Relaxed structures from a DFT study of these cases:
- Al on In's site with added H near the interface of amorphous HfO2 on amorphous In2O3
- Al on In's site near the interface of amorphous HfO2 on amorphous In2O3

They can include metastable forms and reference structures, such as a clean host or a free molecule. Learned potentials proposed many of the starting structures, and made any amorphous part.

A periodic cell (AlHf40In51O158, charge -1, net moment 1 μB), relaxed in r2SCAN:
250
Lattice="11 0 0 0 11 0 0 0 26.2338" pbc="T T T"
O 10.903 9.53 0.028
O 9.529 7.174 0.232
Hf 7.713 8.226 0.204
O 5.911 9.534 0.184
Hf 5.523 5.595 0.317
O 0.023 4.626 0.404
In 9.862 0.29 0.616
O 1.095 0.856 0.577
O 3.875 6.6 0.601
O 7.761 0.921 0.725
In 1.806 5.779 0.672
O 2.738 3.742 1
O 2.859 9.691 1.156
In 5.764 0.397 1.361
In 0.784 2.96 1.427
O 3.801 1.317 1.579
In 4.454 8.402 1.602
O 6.5 7.301 1.687
O 8.693 9.371 1.657
O 9.927 2.035 1.883
In 10.708 8.376 1.945
In 7.95 2.926 2.042
O 5.584 4.679 2.076
O 1.489 7.303 2.177
In 2.164 0.175 2.481
O 6.122 2.054 2.631
In 4.209 3.124 2.68
O 1.014 4.775 2.898
O 5.596 10.055 3.046
O 8.234 4.774 3.055
O 0.224 10.21 3.088
O 1.382 1.97 3.291
In 7.497 9.148 3.319
In 6.442 5.984 3.497
O 4.313 7.461 3.526
In 10.151 5.354 3.638
O 9.95 7.467 3.741
In 10.296 1.439 3.911
In 2.384 6.465 3.858
O 8.268 2.031 4.073
O 3.514 4.546 4.174
In 6.342 0.963 4.54
O 2.714 10.512 4.478
O 4.317 2.034 4.591
O 7.119 7.615 4.581
In 1.607 3.607 4.662
O 10.456 3.439 4.784
O 7.925 10.467 4.848
In 4.296 9.013 5
In 0.835 9.587 5.068
O 6.405 5.019 5.435
O 2.282 8.041 5.39
In 8.278 3.591 5.51
O 1.293 5.577 5.587
O 10.734 0.454 5.677
O 9.23 5.477 5.714
In 8.922 7.5 5.689
In 4.804 3.695 5.812
O 5.143 10.758 6.03
In 3.219 0.852 6.079
O 6.672 2.395 6.193
O 1.831 2.528 6.447
O 10.363 8.853 6.464
In 9.016 10.549 6.602
O 4.683 7.934 6.803
In 10.789 4.813 6.99
In 2.635 6.679 7.067
In 5.993 6.263 7.229
O 4.168 5.136 7.261
O 7.58 7.77 7.336
O 4.225 2.273 7.438
O 9.635 2.986 7.406
In 0.342 1.499 7.54
O 1.89 10.813 7.525
In 5.998 1.243 7.786
O 7.457 10.726 7.98
O 1.571 4.922 8.148
O 10.248 6.42 8.242
In 5.891 9.152 8.191
O 10.163 10.976 8.397
In 2.939 3.481 8.511
O 7.342 4.996 8.585
In 0.373 9.11 8.556
O 1.79 7.601 8.717
O 4.686 10.821 8.887
In 8.445 6.909 9.055
In 8.66 3.253 9.316
O 5.781 7.324 9.28
O 1.499 2.051 9.384
In 2.649 0.206 9.517
O 6.626 2.194 9.578
O 9.606 8.696 9.716
In 0.728 5.921 9.764
O 10.357 4.255 9.953
In 8.679 10.633 9.963
In 6.015 4.373 10.119
O 4.029 4.038 10.164
O 6.731 9.578 10.288
O 1.32 9.891 10.405
In 5.65 0.392 10.738
O 9.31 1.63 10.679
Al 6.184 7.684 10.987
In 0.319 2.818 11.117
O 7.929 7.098 11.107
O 3.688 0.786 11.257
O 7.732 4.027 11.312
O 1.608 4.655 11.467
O 0.408 7.073 11.469
O 5.716 5.925 11.599
In 9.641 8.172 11.829
In 3.634 5.191 11.924
In 1.858 8.626 11.932
O 3.354 7.242 12.11
O 8.848 10.112 12.125
In 8.129 2.304 12.401
O 6.647 0.786 12.462
O 5.795 8.522 12.533
In 7.717 5.603 12.698
O 1.084 1.665 12.795
In 3.197 1.934 12.872
O 10.176 3.657 12.862
O 4.477 3.506 13.026
In 0.222 5.486 12.99
O 0.139 8.977 13.331
O 9.426 6.717 13.399
O 3.125 9.333 13.524
In 7.029 9.959 13.485
In 10.206 10.793 13.615
Hf 4.38 7.804 13.947
O 9.251 1.561 14.037
O 7.144 3.29 14.111
O 3.99 5.766 14.133
O 1.468 4.12 14.269
O 6.661 5.827 14.435
Hf 0.133 2.684 14.544
O 3.763 1.032 14.651
Hf 5.328 4.185 14.772
O 0.73 6.488 14.84
O 8.783 9.387 14.751
In 2.277 10.535 14.924
O 6.009 8.381 15.064
O 6.92 0.341 15.232
O 0.489 0.591 15.175
Hf 10.427 7.991 15.222
Hf 2.429 5.525 15.525
Hf 7.952 2.247 15.662
O 9.65 3.661 15.659
O 1.124 8.978 15.777
O 3.549 3.81 15.92
O 3.307 7.365 15.954
O 9.023 6.572 16.163
Hf 6.948 6.95 16.185
Hf 4.935 0.691 16.319
O 5.906 2.673 16.3
O 3.723 10.02 16.473
O 9.223 0.883 16.648
O 0.942 2.553 16.577
O 5.632 5.437 16.629
Hf 8.142 10.161 16.621
O 9.883 9.062 17.008
Hf 9.323 4.851 17.257
Hf 2.411 8.615 17.284
Hf 0.148 0.927 17.45
O 1.888 5.174 17.425
O 7.18 8.539 17.431
O 8.02 3.322 17.499
O 6.363 0.031 17.618
O 3.653 1.32 17.734
Hf 2.593 3.186 17.678
Hf 6.229 4.129 17.989
O 0.805 7.505 18.11
O 1.322 10.386 18.056
O 7.587 5.743 18.213
O 4.397 3.624 18.563
O 10.622 4.571 18.718
O 8.555 10.247 18.842
O 1.47 1.748 18.971
O 10.048 1.653 19.043
Hf 10.274 8.707 18.99
Hf 6.547 9.742 19.125
O 3.173 9.053 19.209
Hf 1.271 5.9 19.349
Hf 2.906 0.184 19.389
O 5.83 7.928 19.492
O 2.121 3.952 19.662
O 3.216 6.281 19.668
O 9.058 7.371 19.803
O 4.936 10.755 19.937
Hf 0.213 3.044 20.126
O 6.168 4.546 20.09
Hf 7.165 6.488 20.192
Hf 8.945 0.633 20.428
O 10.562 10.093 20.415
Hf 4.1 3.768 20.535
O 7.214 1.861 20.59
O 0.494 7.612 20.605
Hf 4.043 7.734 20.577
O 3.684 1.786 20.766
O 7.197 10.314 21.041
O 0.291 5.044 21.158
O 2.009 10.807 21.235
O 9.579 2.577 21.331
O 8.463 5.232 21.263
Hf 5.624 0.855 21.524
O 5.506 6.679 21.562
Hf 7.473 3.565 21.805
Hf 9.901 6.649 21.84
Hf 0.904 9.213 21.843
O 1.097 2.581 21.979
O 3.205 4.789 22.007
O 7.843 7.67 21.968
O 5.387 2.933 22.138
O 2.792 8.114 22.108
O 9.269 0.238 22.39
O 4.276 0.019 22.741
O 10.036 8.626 22.675
Hf 2.491 1.156 22.826
Hf 8.046 9.64 22.889
Hf 1.317 4.545 23.017
O 6.505 4.827 23.215
O 0.635 6.551 23.209
Hf 10.237 1.879 23.269
Hf 6.565 6.84 23.388
O 6.797 0.363 23.52
O 8.206 2.812 23.484
Hf 4.47 4.461 23.624
O 6.176 8.875 23.607
O 0.801 0.64 23.715
O 3.025 2.883 23.832
O 9.176 6.363 23.865
O 1.192 9.09 23.895
O 10.744 3.756 23.988
O 4.629 6.478 24.056
Hf 2.67 7.36 24.075
O 2.514 5.292 24.499
Hf 5.06 10.356 24.533
Hf 10.491 7.943 24.711
O 8.599 9.088 24.805
O 3.129 0.477 24.873
O 3.571 8.971 24.921
O 9.403 1.2 25.016
Hf 7.468 1.836 25.1
In 9.416 4.869 25.364
O 4.987 3.96 25.523
O 6.918 6.609 25.452
O 5.504 1.201 25.567
O 1.301 7.408 25.643
Hf 1.85 10.107 25.645
In 3.565 2.294 25.882
O 7.891 3.637 26.175

A periodic cell (AlHf40In51O158, charge +2), relaxed in r2SCAN:
250
Lattice="11 0 0 0 11 0 0 0 26.2338" pbc="T T T"
O 10.886 9.522 0.025
Hf 5.516 5.549 0.299
O 9.523 7.2 0.307
Hf 7.714 8.171 0.253
O 5.838 9.505 0.267
O 10.958 4.591 0.42
O 1.075 0.874 0.553
O 3.825 6.503 0.552
In 9.833 0.257 0.655
In 1.756 5.726 0.684
O 7.744 0.882 0.75
O 2.719 3.712 0.99
O 2.795 9.742 1.121
In 5.75 0.378 1.407
In 0.764 2.916 1.359
In 4.304 8.343 1.418
O 3.808 1.322 1.606
O 6.453 7.249 1.656
O 8.652 9.371 1.716
O 9.905 2.022 1.896
In 10.708 8.395 1.925
In 7.94 2.917 2.027
O 5.597 4.653 2.067
O 1.508 7.358 2.106
In 2.14 0.212 2.458
O 6.134 2.059 2.655
In 4.23 3.121 2.689
O 8.282 4.798 2.941
O 1.035 4.857 2.868
O 0.192 10.277 3.059
O 1.376 2.025 3.262
O 5.642 10.233 3.269
In 6.533 5.965 3.423
O 4.249 7.578 3.409
In 7.479 9.217 3.39
In 10.149 5.409 3.569
In 2.38 6.535 3.791
O 10.056 7.537 3.791
In 10.311 1.517 3.919
O 8.276 2.085 4.123
O 3.554 4.556 4.159
O 7.168 7.585 4.536
O 2.679 10.64 4.507
In 6.37 1.009 4.601
In 1.634 3.673 4.599
O 4.391 2.032 4.671
O 10.489 3.519 4.806
In 4.227 9.114 4.858
In 0.78 9.656 5.008
O 7.88 10.479 5.006
O 2.241 8.141 5.302
O 6.433 5.005 5.393
O 1.36 5.66 5.536
In 8.296 3.626 5.562
O 9.198 5.554 5.609
O 10.719 0.558 5.697
In 8.974 7.588 5.699
In 4.813 3.727 5.842
In 3.25 0.927 6.143
O 5.089 10.687 6.207
O 6.72 2.378 6.293
O 1.918 2.653 6.404
O 10.364 8.998 6.481
O 4.626 7.925 6.649
In 8.987 10.654 6.706
In 10.806 5.001 6.854
In 2.666 6.789 6.973
In 6.055 6.387 7.052
O 4.201 5.228 7.23
O 7.527 8.045 7.195
In 0.367 1.74 7.461
O 9.698 3.239 7.46
O 4.239 2.349 7.561
O 1.925 10.992 7.604
In 5.734 9.406 7.846
In 6.08 1.504 8.084
O 1.537 5.087 8.121
O 9.987 6.481 8.158
O 7.462 10.842 8.288
O 10.205 0.253 8.355
In 2.994 3.726 8.536
O 1.691 7.776 8.518
In 0.468 9.425 8.478
O 7.274 5.402 8.586
O 4.771 0.007 9.14
In 8.249 7.341 9.066
O 5.902 7.882 9.248
O 1.493 2.297 9.331
In 8.788 3.734 9.354
O 6.9 2.727 9.488
In 0.566 6.242 9.541
In 2.654 0.511 9.568
O 9.687 8.956 9.622
In 8.884 0.025 9.989
O 4.081 4.368 10.154
In 6.08 4.604 10.151
O 10.463 4.582 10.232
O 1.392 10.071 10.373
O 9.458 1.964 10.649
Al 5.35 7.859 10.92
In 0.383 2.904 11.122
O 8.085 7.377 11.129
O 3.596 7.511 11.138
In 5.275 0.347 11.17
O 3.476 1.246 11.389
O 7.773 4.381 11.416
O 0.623 7.081 11.434
O 5.729 6.226 11.611
In 9.841 8.274 11.727
O 5.839 9.412 11.665
O 1.822 4.433 11.818
In 2.031 8.684 11.764
In 3.67 5.484 11.942
O 6.987 0.953 12.03
O 9.04 10.241 11.953
In 8.27 2.624 12.404
In 7.634 6.071 12.688
O 0.906 1.554 12.809
In 0.221 5.48 12.899
O 10.22 3.672 12.953
In 2.927 2.465 13.063
O 4.513 3.803 13.114
O 0.312 9.066 13.209
In 7.275 10.181 13.199
O 9.544 6.856 13.393
O 3.195 9.183 13.447
In 10.414 10.92 13.409
O 6.152 8.443 13.917
O 9.223 1.513 13.997
O 3.705 6.238 14.028
O 7.137 3.193 14.163
O 1.606 3.85 14.355
O 3.684 1.064 14.539
O 6.691 5.828 14.527
Hf 0.088 2.61 14.619
O 8.895 9.389 14.595
Hf 4.247 8.076 14.726
In 2.237 10.519 14.741
Hf 5.471 4.137 14.836
O 0.752 6.357 14.771
O 6.904 0.251 15.065
Hf 10.475 7.959 15.116
O 0.482 0.528 15.209
O 6.322 8.388 15.4
Hf 2.418 5.437 15.529
Hf 7.958 2.08 15.66
O 9.613 3.514 15.688
O 1.239 8.858 15.674
O 3.635 3.827 15.933
O 3.837 9.726 16.06
Hf 4.914 0.62 16.182
O 9.168 6.365 16.201
O 5.911 2.509 16.294
Hf 7.182 6.669 16.401
O 3.381 7.144 16.37
Hf 8.109 9.971 16.466
O 9.184 0.696 16.618
O 0.893 2.48 16.643
O 5.735 5.246 16.707
O 9.882 8.925 16.915
Hf 9.383 4.64 17.325
Hf 0.121 0.821 17.449
O 1.797 5.029 17.397
Hf 2.303 8.554 17.384
O 6.303 10.788 17.439
O 8.037 3.126 17.542
O 7.286 8.339 17.5
O 3.578 1.082 17.577
Hf 2.599 3.095 17.671
O 1.32 10.3 18.024
Hf 6.27 3.918 18.067
O 0.793 7.423 18.104
O 7.668 5.569 18.244
O 4.437 3.322 18.581
O 10.644 4.439 18.792
O 8.55 10.16 18.792
O 10.062 1.56 19.039
O 1.509 1.652 18.978
Hf 10.191 8.607 18.962
Hf 6.56 9.669 19.086
O 3.223 9.037 19.185
Hf 2.93 0.134 19.432
Hf 1.272 5.794 19.364
O 5.838 7.871 19.506
O 2.163 3.867 19.641
O 3.199 6.242 19.621
O 9.017 7.289 19.815
O 4.986 10.761 19.88
O 6.134 4.477 20.095
Hf 0.245 2.921 20.155
Hf 7.145 6.416 20.244
Hf 8.954 0.54 20.426
O 10.541 9.983 20.376
Hf 4.115 3.649 20.548
O 7.228 1.793 20.578
O 0.46 7.505 20.577
Hf 4.042 7.655 20.578
O 3.66 1.683 20.818
O 7.212 10.233 21.025
O 0.321 4.935 21.166
O 1.98 10.712 21.242
O 9.602 2.461 21.341
O 8.47 5.135 21.26
Hf 5.657 0.766 21.541
O 5.481 6.617 21.571
Hf 7.487 3.478 21.827
Hf 0.882 9.104 21.824
Hf 9.907 6.547 21.855
O 1.112 2.469 21.997
O 3.219 4.71 21.983
O 7.827 7.566 21.99
O 5.404 2.839 22.14
O 2.773 8.034 22.095
O 9.292 0.135 22.392
O 10.016 8.53 22.669
O 4.28 10.909 22.727
Hf 2.517 1.075 22.831
Hf 8.043 9.557 22.893
Hf 1.337 4.456 23.017
O 6.502 4.77 23.202
O 0.642 6.47 23.181
Hf 10.254 1.77 23.288
Hf 6.542 6.785 23.423
O 6.792 0.306 23.503
O 8.237 2.76 23.505
Hf 4.466 4.405 23.62
O 6.164 8.819 23.627
O 0.84 0.561 23.796
O 3.029 2.825 23.819
O 9.199 6.28 23.9
O 1.165 9.014 23.884
O 10.775 3.649 23.997
O 4.621 6.421 24.074
Hf 2.64 7.297 24.083
O 2.522 5.228 24.479
Hf 5.047 10.303 24.546
Hf 10.464 7.876 24.726
O 8.568 9.015 24.813
O 3.167 0.45 24.864
O 9.392 1.114 25.027
O 3.533 8.922 24.953
Hf 7.46 1.763 25.105
In 9.403 4.721 25.303
O 4.995 3.899 25.517
O 6.928 6.56 25.46
O 5.511 1.137 25.582
O 1.247 7.306 25.624
Hf 1.792 10.14 25.569
In 3.575 2.267 25.883
O 7.868 3.566 26.161

A periodic cell (AlHf40In51O158, charge +1, net moment 1 μB), relaxed in r2SCAN:
250
Lattice="11 0 0 0 11 0 0 0 26.2338" pbc="T T T"
O 10.872 9.507 0.008
Hf 7.714 8.137 0.233
Hf 5.587 5.481 0.333
O 9.522 7.172 0.285
O 5.816 9.466 0.277
O 10.971 4.583 0.404
O 3.887 6.435 0.532
In 9.826 0.245 0.645
O 1.058 0.861 0.556
In 1.794 5.697 0.579
O 7.729 0.875 0.747
O 2.717 3.687 0.991
O 2.767 9.713 1.098
In 5.736 0.344 1.409
In 0.755 2.918 1.383
In 4.261 8.3 1.366
O 3.794 1.29 1.605
O 6.519 7.164 1.643
O 8.652 9.359 1.685
O 9.894 2.009 1.895
In 10.725 8.352 1.892
In 7.922 2.89 2.042
O 5.613 4.602 2.109
O 1.524 7.288 2.057
In 2.121 0.183 2.44
O 6.119 2.018 2.658
In 4.215 3.083 2.699
O 1.018 4.804 2.877
O 8.272 4.747 3.016
O 0.196 10.226 3.047
O 1.368 1.993 3.271
O 5.653 10.208 3.277
O 4.258 7.547 3.363
In 7.503 9.206 3.37
In 6.524 5.952 3.45
In 10.153 5.388 3.59
In 2.382 6.485 3.76
O 10.043 7.514 3.76
In 10.3 1.491 3.919
O 8.264 2.039 4.122
O 3.538 4.534 4.162
O 7.164 7.591 4.528
O 2.686 10.611 4.496
In 6.365 0.977 4.608
In 1.612 3.647 4.617
O 4.386 2.017 4.674
O 10.464 3.483 4.803
In 4.24 9.085 4.824
In 0.788 9.627 5.001
O 7.891 10.444 5.008
O 2.244 8.099 5.256
O 6.428 5.011 5.421
In 8.296 3.619 5.535
O 1.331 5.636 5.533
O 9.21 5.548 5.634
O 10.724 0.524 5.688
In 8.959 7.579 5.684
In 4.813 3.718 5.84
In 3.247 0.897 6.141
O 5.099 10.676 6.201
O 6.723 2.372 6.282
O 1.911 2.615 6.402
O 10.369 8.965 6.471
O 4.623 7.914 6.609
In 8.995 10.623 6.707
In 10.794 5 6.906
In 2.658 6.767 6.95
In 6.029 6.375 7.122
O 4.191 5.212 7.236
O 7.535 8.008 7.215
In 0.36 1.716 7.462
O 4.24 2.342 7.537
O 9.687 3.213 7.451
O 1.919 10.959 7.602
In 5.72 9.377 7.849
In 6.072 1.477 8.054
O 1.554 5.054 8.116
O 10.066 6.507 8.202
O 7.452 10.816 8.275
O 10.206 0.23 8.35
In 3 3.691 8.546
O 1.722 7.746 8.516
In 0.46 9.365 8.493
O 7.291 5.343 8.592
O 4.752 0.004 9.104
In 8.298 7.282 9.059
O 5.806 7.772 9.183
O 1.487 2.273 9.335
In 8.755 3.677 9.346
O 6.863 2.658 9.521
In 2.629 0.472 9.576
In 0.661 6.175 9.609
O 9.657 8.969 9.612
In 8.874 0.008 9.981
O 4.077 4.303 10.175
O 10.434 4.543 10.16
In 6.071 4.569 10.166
O 1.383 10.029 10.383
O 9.432 1.942 10.656
Al 5.3 7.814 10.885
In 5.297 0.395 11.116
In 0.372 2.931 11.12
O 8.06 7.375 11.099
O 3.554 7.457 11.151
O 3.462 1.205 11.389
O 7.767 4.394 11.418
O 0.565 7.152 11.42
O 5.809 9.421 11.473
O 5.702 6.185 11.582
O 1.724 4.638 11.663
In 9.804 8.299 11.721
In 2.037 8.676 11.817
In 3.658 5.445 11.973
O 8.99 10.246 11.964
O 6.939 0.942 12.118
In 8.232 2.634 12.404
In 7.583 6.128 12.696
O 0.896 1.577 12.77
O 10.212 3.691 12.922
In 0.173 5.522 12.885
In 2.944 2.361 13.108
O 4.479 3.738 13.088
O 0.289 9.102 13.224
In 7.213 10.127 13.227
O 9.522 6.891 13.385
In 10.389 10.954 13.382
O 6.079 8.378 13.53
O 3.223 9.108 13.492
O 9.21 1.549 13.984
O 7.076 3.231 14.138
O 3.926 6.107 14.141
O 1.62 3.847 14.272
O 3.656 1.006 14.561
Hf 0.08 2.633 14.598
O 6.79 5.832 14.583
O 8.82 9.357 14.612
O 0.773 6.383 14.716
Hf 5.418 4.229 14.816
Hf 4.406 8.069 14.802
In 2.22 10.438 14.755
O 6.864 0.282 15.084
Hf 10.449 7.983 15.111
O 0.478 0.533 15.16
Hf 2.417 5.456 15.516
Hf 7.92 2.139 15.632
O 9.609 3.582 15.644
O 1.219 8.812 15.667
O 6.173 8.339 15.793
O 3.601 3.821 15.926
O 3.813 9.734 16.081
Hf 4.899 0.604 16.186
O 9.229 6.478 16.244
O 5.888 2.54 16.302
Hf 7.166 6.748 16.448
O 3.323 7.145 16.367
Hf 8.079 10.014 16.466
O 9.13 0.759 16.581
O 0.854 2.463 16.62
O 5.699 5.304 16.711
O 10.009 9.239 16.865
Hf 9.383 4.686 17.293
Hf 0.084 0.775 17.404
O 1.736 5.035 17.365
Hf 2.239 8.525 17.386
O 6.242 10.675 17.437
O 8.027 3.178 17.499
O 3.622 1.136 17.607
Hf 2.558 3.104 17.657
O 7.775 8.324 17.723
O 1.461 10.387 17.896
Hf 6.236 3.944 18.027
O 0.659 7.458 18.111
O 7.654 5.579 18.244
O 4.391 3.398 18.565
O 10.604 4.433 18.788
Hf 9.93 8.588 18.823
O 8.486 10.326 18.796
O 10.062 1.547 19.033
O 1.487 1.659 18.955
Hf 6.562 9.649 19.106
O 3.162 9.032 19.187
Hf 2.91 0.135 19.382
Hf 1.203 5.807 19.365
O 5.822 7.822 19.374
O 2.123 3.877 19.637
O 3.137 6.255 19.572
O 9.031 7.185 19.895
O 4.963 10.713 19.889
Hf 0.227 2.911 20.139
O 6.12 4.451 20.089
Hf 7.128 6.383 20.224
O 10.495 9.887 20.248
Hf 8.936 0.565 20.421
Hf 4.084 3.645 20.534
Hf 4.015 7.657 20.51
O 7.202 1.776 20.586
O 0.48 7.41 20.622
O 3.655 1.677 20.79
O 7.186 10.214 21.042
O 0.281 4.893 21.18
O 1.921 10.729 21.211
O 9.579 2.455 21.343
O 8.426 5.109 21.283
Hf 5.624 0.751 21.529
O 5.467 6.64 21.51
Hf 0.84 9.077 21.729
Hf 7.446 3.465 21.833
Hf 9.893 6.51 21.838
O 1.089 2.447 21.992
O 3.193 4.706 21.98
O 7.793 7.563 21.996
O 2.769 8.047 22.04
O 5.371 2.826 22.147
O 9.322 0.097 22.371
O 10.003 8.502 22.635
O 4.256 10.9 22.724
Hf 2.48 1.051 22.817
Hf 8.04 9.536 22.883
Hf 1.319 4.43 23.018
O 6.455 4.769 23.193
O 0.65 6.445 23.191
Hf 10.233 1.758 23.285
Hf 6.476 6.792 23.386
O 6.782 0.307 23.509
O 8.215 2.764 23.516
Hf 4.436 4.389 23.621
O 6.151 8.822 23.634
O 0.823 0.574 23.829
O 2.994 2.811 23.813
O 1.146 9.02 23.819
O 9.217 6.26 23.901
O 10.76 3.627 24.003
O 4.554 6.427 23.972
Hf 2.614 7.298 24.009
O 2.495 5.216 24.505
Hf 5.028 10.295 24.538
Hf 10.463 7.858 24.688
O 8.573 8.996 24.798
O 3.151 0.431 24.86
O 3.514 8.905 24.923
O 9.362 1.102 25.021
Hf 7.435 1.753 25.103
In 9.396 4.711 25.306
O 6.892 6.557 25.418
O 4.985 3.878 25.513
Hf 1.767 10.109 25.533
O 5.492 1.114 25.59
O 1.264 7.349 25.602
In 3.551 2.241 25.88
O 7.831 3.587 26.181

A periodic cell (AlHf40In51O158), relaxed in r2SCAN:
250
Lattice="11 0 0 0 11 0 0 0 26.2338" pbc="T T T"
O 10.884 9.507 0.024
Hf 7.718 8.16 0.221
Hf 5.546 5.514 0.328
O 9.52 7.171 0.274
O 5.838 9.489 0.26
O 10.99 4.591 0.407
In 9.845 0.259 0.621
O 1.076 0.849 0.574
In 1.791 5.729 0.611
O 3.869 6.491 0.566
O 7.741 0.885 0.739
O 2.725 3.702 1.003
O 2.801 9.689 1.124
In 5.745 0.366 1.395
In 0.769 2.93 1.415
In 4.342 8.325 1.458
O 3.792 1.291 1.603
O 6.495 7.23 1.67
O 8.665 9.364 1.678
O 9.912 2.007 1.884
In 10.709 8.364 1.921
In 7.939 2.887 2.04
O 5.582 4.643 2.108
O 1.487 7.282 2.116
In 2.138 0.168 2.46
O 6.111 2.048 2.635
In 4.2 3.093 2.7
O 1.008 4.787 2.895
O 8.254 4.734 3.062
O 0.21 10.215 3.094
O 5.662 10.188 3.23
O 1.379 1.977 3.291
O 4.258 7.535 3.439
In 7.511 9.176 3.358
In 6.503 5.957 3.469
In 10.153 5.381 3.629
O 9.958 7.497 3.747
In 2.367 6.479 3.813
In 10.299 1.438 3.907
O 8.26 1.992 4.082
O 3.505 4.533 4.179
O 2.711 10.575 4.506
In 6.359 0.952 4.571
O 4.378 2.013 4.649
O 7.118 7.598 4.554
In 1.573 3.637 4.656
O 10.428 3.441 4.762
In 4.271 9.059 4.92
O 7.911 10.422 4.982
In 0.818 9.635 5.069
O 2.255 8.078 5.326
O 6.423 5.013 5.432
In 8.312 3.596 5.498
O 1.265 5.622 5.563
O 10.714 0.499 5.699
O 9.225 5.527 5.681
In 8.923 7.555 5.696
In 4.805 3.724 5.818
In 3.25 0.883 6.138
O 6.733 2.373 6.226
O 5.139 10.687 6.187
O 1.882 2.581 6.419
O 10.365 8.916 6.485
O 4.623 7.926 6.735
In 8.993 10.581 6.702
In 10.751 4.998 7.028
In 2.633 6.741 7.014
O 4.178 5.205 7.235
In 6.021 6.335 7.179
O 7.539 7.913 7.254
O 9.651 3.151 7.438
In 0.352 1.654 7.494
O 4.247 2.361 7.475
O 1.906 10.909 7.571
In 6.049 1.385 7.898
In 5.721 9.302 8.034
O 1.564 5.036 8.135
O 7.453 10.766 8.235
O 10.071 6.5 8.335
O 10.195 0.156 8.368
In 2.985 3.636 8.54
In 0.414 9.279 8.543
O 7.288 5.179 8.601
O 1.723 7.699 8.605
O 4.714 10.994 8.97
In 8.249 7.209 9.143
O 1.504 2.206 9.335
O 5.935 7.666 9.328
In 8.704 3.552 9.353
In 2.657 0.393 9.564
O 6.662 2.413 9.614
In 0.711 6.077 9.733
O 9.612 8.916 9.671
O 10.455 4.398 10.03
In 8.832 10.912 9.994
O 4.041 4.263 10.174
In 6.036 4.506 10.184
O 1.367 10.01 10.388
O 9.377 1.873 10.635
In 5.548 0.71 10.848
In 0.376 2.896 11.114
O 6.128 9.706 11.08
O 7.987 7.377 11.199
O 3.722 7.552 11.232
Al 5.565 7.916 11.183
O 3.6 1.183 11.279
O 7.799 4.314 11.343
O 1.697 4.793 11.537
O 0.549 7.2 11.465
O 5.744 6.065 11.614
In 9.766 8.295 11.788
In 2.08 8.662 11.788
In 3.682 5.497 11.946
O 8.915 10.251 12.011
O 6.819 1.072 12.371
In 8.249 2.605 12.422
In 7.614 6.007 12.728
O 1.041 1.693 12.765
O 10.216 3.7 12.876
In 3.071 2.269 12.995
In 0.236 5.519 12.96
O 4.48 3.742 13.076
O 5.847 8.273 13.122
In 7.003 10.061 13.091
O 0.205 9.084 13.299
O 9.527 6.817 13.412
O 3.16 9.109 13.512
In 10.118 10.802 13.657
O 9.244 1.609 14.009
O 3.956 6.089 14.137
O 7.134 3.352 14.165
O 1.561 4.017 14.248
Hf 0.137 2.654 14.548
O 3.645 1.018 14.565
O 6.75 5.9 14.605
O 8.73 9.334 14.598
Hf 4.507 8.069 14.679
In 2.198 10.451 14.737
Hf 5.402 4.262 14.813
O 0.782 6.449 14.783
O 6.837 0.295 15.098
O 0.462 0.55 15.141
Hf 10.446 7.97 15.135
Hf 2.437 5.499 15.53
Hf 7.914 2.163 15.627
O 9.662 3.591 15.656
O 1.188 8.862 15.7
O 6.207 8.409 15.771
O 3.584 3.832 15.917
O 3.823 9.764 16.054
Hf 4.893 0.601 16.171
O 5.882 2.575 16.284
O 9.191 6.498 16.259
O 3.352 7.193 16.323
Hf 7.122 6.795 16.458
Hf 8.008 10.012 16.455
O 9.116 0.75 16.553
O 0.909 2.461 16.579
O 5.672 5.331 16.723
O 9.966 9.246 16.842
Hf 9.38 4.706 17.277
Hf 2.277 8.557 17.346
Hf 0.085 0.804 17.383
O 1.765 5.064 17.384
O 8.025 3.199 17.485
O 6.223 10.697 17.467
O 3.634 1.154 17.621
Hf 2.568 3.123 17.649
O 7.769 8.342 17.764
O 1.454 10.419 17.892
Hf 6.233 3.965 18.018
O 0.673 7.495 18.115
O 7.637 5.592 18.255
O 4.393 3.422 18.567
O 10.611 4.457 18.775
Hf 9.917 8.61 18.798
O 8.478 10.355 18.798
O 1.482 1.687 18.948
O 10.059 1.573 19.016
Hf 6.56 9.666 19.122
O 3.155 9.048 19.186
Hf 2.906 0.156 19.37
Hf 1.21 5.838 19.358
O 5.816 7.836 19.384
O 2.123 3.897 19.645
O 3.15 6.261 19.598
O 9.053 7.19 19.892
O 4.951 10.715 19.911
Hf 0.229 2.938 20.129
O 6.119 4.467 20.096
Hf 7.134 6.399 20.215
O 10.49 9.896 20.241
Hf 8.941 0.584 20.409
Hf 4.077 3.669 20.532
Hf 4.016 7.681 20.516
O 7.2 1.791 20.585
O 0.503 7.422 20.646
O 3.657 1.699 20.787
O 7.185 10.234 21.051
O 0.278 4.914 21.184
O 1.92 10.75 21.213
O 9.58 2.477 21.331
O 8.422 5.13 21.291
Hf 5.618 0.771 21.53
O 5.474 6.659 21.526
Hf 0.841 9.098 21.73
Hf 7.441 3.481 21.826
Hf 9.897 6.53 21.835
O 1.088 2.47 21.993
O 3.193 4.722 21.995
O 7.801 7.589 21.989
O 2.778 8.062 22.056
O 5.368 2.844 22.152
O 9.327 0.116 22.362
O 10.01 8.521 22.641
O 4.257 10.922 22.733
Hf 2.473 1.063 22.823
Hf 8.046 9.556 22.88
Hf 1.315 4.449 23.024
O 6.46 4.776 23.206
O 0.636 6.456 23.221
Hf 10.235 1.78 23.272
Hf 6.5 6.796 23.387
O 6.788 0.314 23.514
O 8.212 2.766 23.503
Hf 4.439 4.399 23.626
O 6.166 8.827 23.644
O 0.817 0.594 23.821
O 2.996 2.819 23.825
O 1.153 9.034 23.827
O 9.193 6.284 23.898
O 10.751 3.649 24.003
O 4.575 6.432 24.004
Hf 2.628 7.309 24.018
O 2.498 5.231 24.51
Hf 5.037 10.306 24.539
Hf 10.472 7.873 24.69
O 8.588 9.021 24.802
O 3.146 0.43 24.873
O 3.53 8.916 24.913
O 9.367 1.114 25.008
Hf 7.442 1.769 25.098
In 9.406 4.746 25.32
O 6.889 6.569 25.441
O 4.976 3.897 25.526
O 5.493 1.138 25.582
O 1.282 7.379 25.619
Hf 1.795 10.086 25.565
In 3.544 2.246 25.885
O 7.857 3.591 26.181
